Relaxed structures from a DFT study of these cases, among others:
- a bilayer of MoSSe (Se-Mo-S from the bottom) on MoSe2 in AbA BcB stacking; sites lettered from the bottom, anions in capitals, strained to a common lattice
- a bilayer of MoSSe (Se-Mo-S from the bottom) on MoSe2 in AbA CaC stacking; sites lettered from the bottom, anions in capitals, strained to a common lattice
- a bilayer of MoSSe (Se-Mo-S from the bottom) on MoSe2 midway between AbA BcB and AbA CaC stacking; sites lettered from the bottom, anions in capitals, strained to a common lattice
- a bilayer of MoSSe (Se-Mo-S from the bottom) on MoSe2 in AbA AbA stacking; sites lettered from the bottom, anions in capitals, strained to a common lattice
- a bilayer of MoSSe (Se-Mo-S from the bottom) on MoSe2 sliding from AbA BcB to AbA CaC stacking; sites lettered from the bottom, anions in capitals, strained to a common lattice
- a bilayer of MoSSe (Se-Mo-S from the bottom) on MoSe2 with its upper layer shifted 1/6 of the cell's long diagonal from AbA AbA stacking; sites lettered from the bottom, anions in capitals, strained to a common lattice
- a bilayer of MoSSe (Se-Mo-S from the bottom) on MoSe2 with its upper layer shifted 5/12 of the cell's long diagonal from AbA AbA stacking; sites lettered from the bottom, anions in capitals, strained to a common lattice
- a bilayer of MoSSe (Se-Mo-S from the bottom) on MoSe2 with its upper layer shifted 7/12 of the cell's long diagonal from AbA AbA stacking; sites lettered from the bottom, anions in capitals, strained to a common lattice

They can include metastable forms, forms that only their symmetry keeps from distorting, and reference structures, such as a clean host or a free molecule. Many lattices were held, and may come from another functional.

A free-standing sheet (1 Mo, 1 S and 1 Se atoms), relaxed in r2SCAN+rVV10:
3
Lattice="2.8296 -1.6337 0 2.8296 1.6337 0 0 0 18" pbc="T T F"
S 0 0 7.401
Mo 1.886 0 8.916
Se 0 0 10.599

A free-standing sheet (2 Mo, 1 S and 3 Se atoms), relaxed in r2SCAN+rVV10:
6
Lattice="2.8296 -1.6337 0 2.8296 1.6337 0 0 0 24" pbc="T T F"
Se 0 0 6.79
Mo 1.886 0 8.462
Se 0 0 10.136
Se 0 0 14.01
Mo 1.886 0 15.695
S 0 0 17.21

A free-standing sheet (2 Mo, 1 S and 3 Se atoms), relaxed in r2SCAN+rVV10 with the layers' lateral shift held:
6
Lattice="2.8296 -1.6337 0 2.8296 1.6337 0 0 0 24" pbc="T T F"
Se 0.003 0 6.912
Mo 1.887 0 8.585
Se 5.656 0 10.259
Se 0.946 0 13.888
Mo 2.829 0 15.572
S 0.941 0 17.088

A free-standing sheet (2 Mo, 1 S and 3 Se atoms), relaxed in r2SCAN+rVV10:
6
Lattice="2.8296 -1.6337 0 2.8296 1.6337 0 0 0 24" pbc="T T F"
Se 0 0 7.083
Mo 1.886 0 8.756
Se 0 0 10.43
Se 1.886 0 13.717
Mo 3.773 0 15.401
S 1.886 0 16.917

A free-standing sheet (2 Mo, 1 S and 3 Se atoms), relaxed in r2SCAN+rVV10 with the layers' lateral shift held:
6
Lattice="2.8296 -1.6337 0 2.8296 1.6337 0 0 0 24" pbc="T T F"
Se 5.658 0 7.054
Mo 1.886 0 8.727
Se 0.001 0 10.401
Se 2.357 0 13.746
Mo 4.245 0 15.43
S 2.359 0 16.946

A free-standing sheet (2 Mo, 1 S and 3 Se atoms), relaxed in r2SCAN+rVV10 with the layers' lateral shift held:
6
Lattice="2.8296 -1.6337 0 2.8296 1.6337 0 0 0 24" pbc="T T F"
Se 0 0 7.032
Mo 1.887 0 8.705
Se 0 0 10.379
Se 2.83 0 13.768
Mo 4.716 0 15.452
S 2.829 0 16.968

A free-standing sheet (2 Mo, 1 S and 3 Se atoms), relaxed in r2SCAN+rVV10 with the layers' lateral shift held:
6
Lattice="2.8296 -1.6337 0 2.8296 1.6337 0 0 0 24" pbc="T T F"
Se 0.001 0 7.055
Mo 1.887 0 8.728
Se 5.658 0 10.402
Se 3.303 0 13.745
Mo 5.187 0 15.429
S 3.3 0 16.945

A free-standing sheet (2 Mo, 1 S and 3 Se atoms), relaxed in r2SCAN+rVV10:
6
Lattice="2.8296 -1.6337 0 2.8296 1.6337 0 0 0 24" pbc="T T F"
Se 0 0 7.086
Mo 1.886 0 8.759
Se 0 0 10.432
Se 3.773 0 13.714
Mo 0 0 15.399
S 3.773 0 16.914

A free-standing sheet (2 Mo, 1 S and 3 Se atoms), relaxed in r2SCAN+rVV10 with the layers' lateral shift held:
6
Lattice="2.8296 -1.6337 0 2.8296 1.6337 0 0 0 24" pbc="T T F"
Se 5.657 0 6.912
Mo 1.886 0 8.585
Se 0.003 0 10.259
Se 4.713 0 13.888
Mo 0.944 0 15.572
S 4.719 0 17.087

A free-standing sheet (1 Mo, 1 S and 1 Se atoms), relaxed in rev-vdW-DF2:
3
Lattice="2.8226 -1.6296 0 2.8226 1.6296 0 0 0 18" pbc="T T F"
S 0 0 7.386
Mo 1.882 0 8.913
Se 0 0 10.614

A free-standing sheet (2 Mo, 1 S and 3 Se atoms), relaxed in rev-vdW-DF2:
6
Lattice="2.8226 -1.6296 0 2.8226 1.6296 0 0 0 24" pbc="T T F"
Se 0 0 6.796
Mo 1.882 0 8.487
Se 0 0 10.18
Se 0 0 13.974
Mo 1.882 0 15.677
S 0 0 17.204

A free-standing sheet (2 Mo, 1 S and 3 Se atoms), relaxed in rev-vdW-DF2 with the layers' lateral shift held:
6
Lattice="2.8226 -1.6296 0 2.8226 1.6296 0 0 0 24" pbc="T T F"
Se 0.003 0 6.918
Mo 1.882 0 8.608
Se 5.642 0 10.301
Se 0.944 0 13.852
Mo 2.822 0 15.556
S 0.938 0 17.082

A free-standing sheet (2 Mo, 1 S and 3 Se atoms), relaxed in rev-vdW-DF2:
6
Lattice="2.8226 -1.6296 0 2.8226 1.6296 0 0 0 24" pbc="T T F"
Se 0 0 7.1
Mo 1.882 0 8.79
Se 0 0 10.484
Se 1.882 0 13.671
Mo 3.763 0 15.373
S 1.882 0 16.9

A free-standing sheet (2 Mo, 1 S and 3 Se atoms), relaxed in rev-vdW-DF2 with the layers' lateral shift held:
6
Lattice="2.8226 -1.6296 0 2.8226 1.6296 0 0 0 24" pbc="T T F"
Se 5.643 0 7.066
Mo 1.882 0 8.757
Se 0.002 0 10.45
Se 2.351 0 13.704
Mo 4.234 0 15.407
S 2.353 0 16.934

A free-standing sheet (2 Mo, 1 S and 3 Se atoms), relaxed in rev-vdW-DF2 with the layers' lateral shift held:
6
Lattice="2.8226 -1.6296 0 2.8226 1.6296 0 0 0 24" pbc="T T F"
Se 0 0 7.042
Mo 1.882 0 8.733
Se 0 0 10.426
Se 2.823 0 13.728
Mo 4.704 0 15.432
S 2.822 0 16.958

A free-standing sheet (2 Mo, 1 S and 3 Se atoms), relaxed in rev-vdW-DF2 with the layers' lateral shift held:
6
Lattice="2.8226 -1.6296 0 2.8226 1.6296 0 0 0 24" pbc="T T F"
Se 0.001 0 7.068
Mo 1.882 0 8.759
Se 5.644 0 10.452
Se 3.295 0 13.702
Mo 5.175 0 15.406
S 3.291 0 16.932

A free-standing sheet (2 Mo, 1 S and 3 Se atoms), relaxed in rev-vdW-DF2:
6
Lattice="2.8226 -1.6296 0 2.8226 1.6296 0 0 0 24" pbc="T T F"
Se 0 0 7.103
Mo 1.882 0 8.794
Se 0 0 10.486
Se 3.763 0 13.667
Mo 0 0 15.371
S 3.763 0 16.897

A free-standing sheet (2 Mo, 1 S and 3 Se atoms), relaxed in rev-vdW-DF2 with the layers' lateral shift held:
6
Lattice="2.8226 -1.6296 0 2.8226 1.6296 0 0 0 24" pbc="T T F"
Se 5.642 0 6.918
Mo 1.881 0 8.609
Se 0.003 0 10.302
Se 4.701 0 13.852
Mo 0.941 0 15.555
S 4.707 0 17.082

A free-standing sheet (1 Mo, 1 S and 1 Se atoms), relaxed in optB86b-vdW:
3
Lattice="2.8204 -1.6283 0 2.8204 1.6283 0 0 0 18" pbc="T T F"
S 0 0 7.386
Mo 1.88 0 8.913
Se 0 0 10.614

A free-standing sheet (2 Mo, 1 S and 3 Se atoms), relaxed in optB86b-vdW:
6
Lattice="2.8204 -1.6283 0 2.8204 1.6283 0 0 0 24" pbc="T T F"
Se 0 0 6.793
Mo 1.88 0 8.484
Se 0 0 10.178
Se 0 0 13.976
Mo 1.88 0 15.68
S 0 0 17.207

A free-standing sheet (2 Mo, 1 S and 3 Se atoms), relaxed in optB86b-vdW with the layers' lateral shift held:
6
Lattice="2.8204 -1.6283 0 2.8204 1.6283 0 0 0 24" pbc="T T F"
Se 0.003 0 6.911
Mo 1.881 0 8.602
Se 5.637 0 10.296
Se 0.943 0 13.858
Mo 2.82 0 15.562
S 0.937 0 17.089

A free-standing sheet (2 Mo, 1 S and 3 Se atoms), relaxed in optB86b-vdW:
6
Lattice="2.8204 -1.6283 0 2.8204 1.6283 0 0 0 24" pbc="T T F"
Se 0 0 7.093
Mo 1.88 0 8.784
Se 0 0 10.478
Se 1.88 0 13.677
Mo 3.76 0 15.38
S 1.88 0 16.907

A free-standing sheet (2 Mo, 1 S and 3 Se atoms), relaxed in optB86b-vdW with the layers' lateral shift held:
6
Lattice="2.8204 -1.6283 0 2.8204 1.6283 0 0 0 24" pbc="T T F"
Se 5.639 0 7.059
Mo 1.88 0 8.75
Se 0.002 0 10.444
Se 2.349 0 13.71
Mo 4.231 0 15.414
S 2.351 0 16.941

A free-standing sheet (2 Mo, 1 S and 3 Se atoms), relaxed in optB86b-vdW with the layers' lateral shift held:
6
Lattice="2.8204 -1.6283 0 2.8204 1.6283 0 0 0 24" pbc="T T F"
Se 0 0 7.036
Mo 1.88 0 8.727
Se 0 0 10.42
Se 2.821 0 13.734
Mo 4.701 0 15.437
S 2.82 0 16.964

A free-standing sheet (2 Mo, 1 S and 3 Se atoms), relaxed in optB86b-vdW with the layers' lateral shift held:
6
Lattice="2.8204 -1.6283 0 2.8204 1.6283 0 0 0 24" pbc="T T F"
Se 0.001 0 7.061
Mo 1.88 0 8.752
Se 5.64 0 10.445
Se 3.292 0 13.708
Mo 5.171 0 15.412
S 3.289 0 16.939

A free-standing sheet (2 Mo, 1 S and 3 Se atoms), relaxed in optB86b-vdW:
6
Lattice="2.8204 -1.6283 0 2.8204 1.6283 0 0 0 24" pbc="T T F"
Se 0 0 7.095
Mo 1.88 0 8.787
Se 0 0 10.479
Se 3.76 0 13.674
Mo 0 0 15.378
S 3.76 0 16.905

A free-standing sheet (2 Mo, 1 S and 3 Se atoms), relaxed in optB86b-vdW with the layers' lateral shift held:
6
Lattice="2.8204 -1.6283 0 2.8204 1.6283 0 0 0 24" pbc="T T F"
Se 5.638 0 6.912
Mo 1.88 0 8.603
Se 0.003 0 10.296
Se 4.697 0 13.857
Mo 0.941 0 15.561
S 4.704 0 17.088

A free-standing sheet (1 Mo, 1 S and 1 Se atoms), relaxed in LDA:
3
Lattice="2.7812 -1.6057 0 2.7812 1.6057 0 0 0 18" pbc="T T F"
S 0 0 7.401
Mo 1.854 0 8.913
Se 0 0 10.599

A free-standing sheet (2 Mo, 1 S and 3 Se atoms), relaxed in LDA:
6
Lattice="2.7812 -1.6057 0 2.7812 1.6057 0 0 0 24" pbc="T T F"
Se 0 0 6.819
Mo 1.854 0 8.493
Se 0 0 10.169
Se 0 0 13.983
Mo 1.854 0 15.669
S 0 0 17.181

A free-standing sheet (2 Mo, 1 S and 3 Se atoms), relaxed in LDA with the layers' lateral shift held:
6
Lattice="2.7812 -1.6057 0 2.7812 1.6057 0 0 0 24" pbc="T T F"
Se 0.002 0 6.962
Mo 1.854 0 8.636
Se 5.56 0 10.313
Se 0.929 0 13.839
Mo 2.781 0 15.526
S 0.925 0 17.038

A free-standing sheet (2 Mo, 1 S and 3 Se atoms), relaxed in LDA:
6
Lattice="2.7812 -1.6057 0 2.7812 1.6057 0 0 0 24" pbc="T T F"
Se 0 0 7.188
Mo 1.854 0 8.861
Se 0 0 10.539
Se 1.854 0 13.613
Mo 3.708 0 15.3
S 1.854 0 16.812

A free-standing sheet (2 Mo, 1 S and 3 Se atoms), relaxed in LDA with the layers' lateral shift held:
6
Lattice="2.7812 -1.6057 0 2.7812 1.6057 0 0 0 24" pbc="T T F"
Se 5.561 0 7.147
Mo 1.854 0 8.82
Se 0.002 0 10.497
Se 2.317 0 13.654
Mo 4.172 0 15.341
S 2.319 0 16.853

A free-standing sheet (2 Mo, 1 S and 3 Se atoms), relaxed in LDA with the layers' lateral shift held:
6
Lattice="2.7812 -1.6057 0 2.7812 1.6057 0 0 0 24" pbc="T T F"
Se 5.562 0 7.116
Mo 1.854 0 8.79
Se 0.001 0 10.467
Se 2.782 0 13.684
Mo 4.635 0 15.372
S 2.781 0 16.884

A free-standing sheet (2 Mo, 1 S and 3 Se atoms), relaxed in LDA with the layers' lateral shift held:
6
Lattice="2.7812 -1.6057 0 2.7812 1.6057 0 0 0 24" pbc="T T F"
Se 0.001 0 7.149
Mo 1.854 0 8.824
Se 5.561 0 10.5
Se 3.247 0 13.651
Mo 5.099 0 15.339
S 3.243 0 16.851

A free-standing sheet (2 Mo, 1 S and 3 Se atoms), relaxed in LDA:
6
Lattice="2.7812 -1.6057 0 2.7812 1.6057 0 0 0 24" pbc="T T F"
Se 0 0 7.192
Mo 1.854 0 8.866
Se 0 0 10.542
Se 3.708 0 13.608
Mo 0 0 15.297
S 3.708 0 16.808

A free-standing sheet (2 Mo, 1 S and 3 Se atoms), relaxed in LDA with the layers' lateral shift held:
6
Lattice="2.7812 -1.6057 0 2.7812 1.6057 0 0 0 24" pbc="T T F"
Se 5.56 0 6.963
Mo 1.854 0 8.637
Se 0.002 0 10.313
Se 4.633 0 13.838
Mo 0.927 0 15.525
S 4.638 0 17.037

A free-standing sheet (2 Mo, 1 S and 3 Se atoms), relaxed in r2SCAN+rVV10 with the layers' lateral shift held:
6
Lattice="2.8296 -1.6337 0 2.8296 1.6337 0 0 0 24" pbc="T T F"
Se 2.829 1.63 6.979
Mo 1.886 0 8.652
Se 2.83 -1.63 10.326
Se 2.83 0.405 13.821
Mo 4.716 0.409 15.506
S 2.829 0.412 17.021
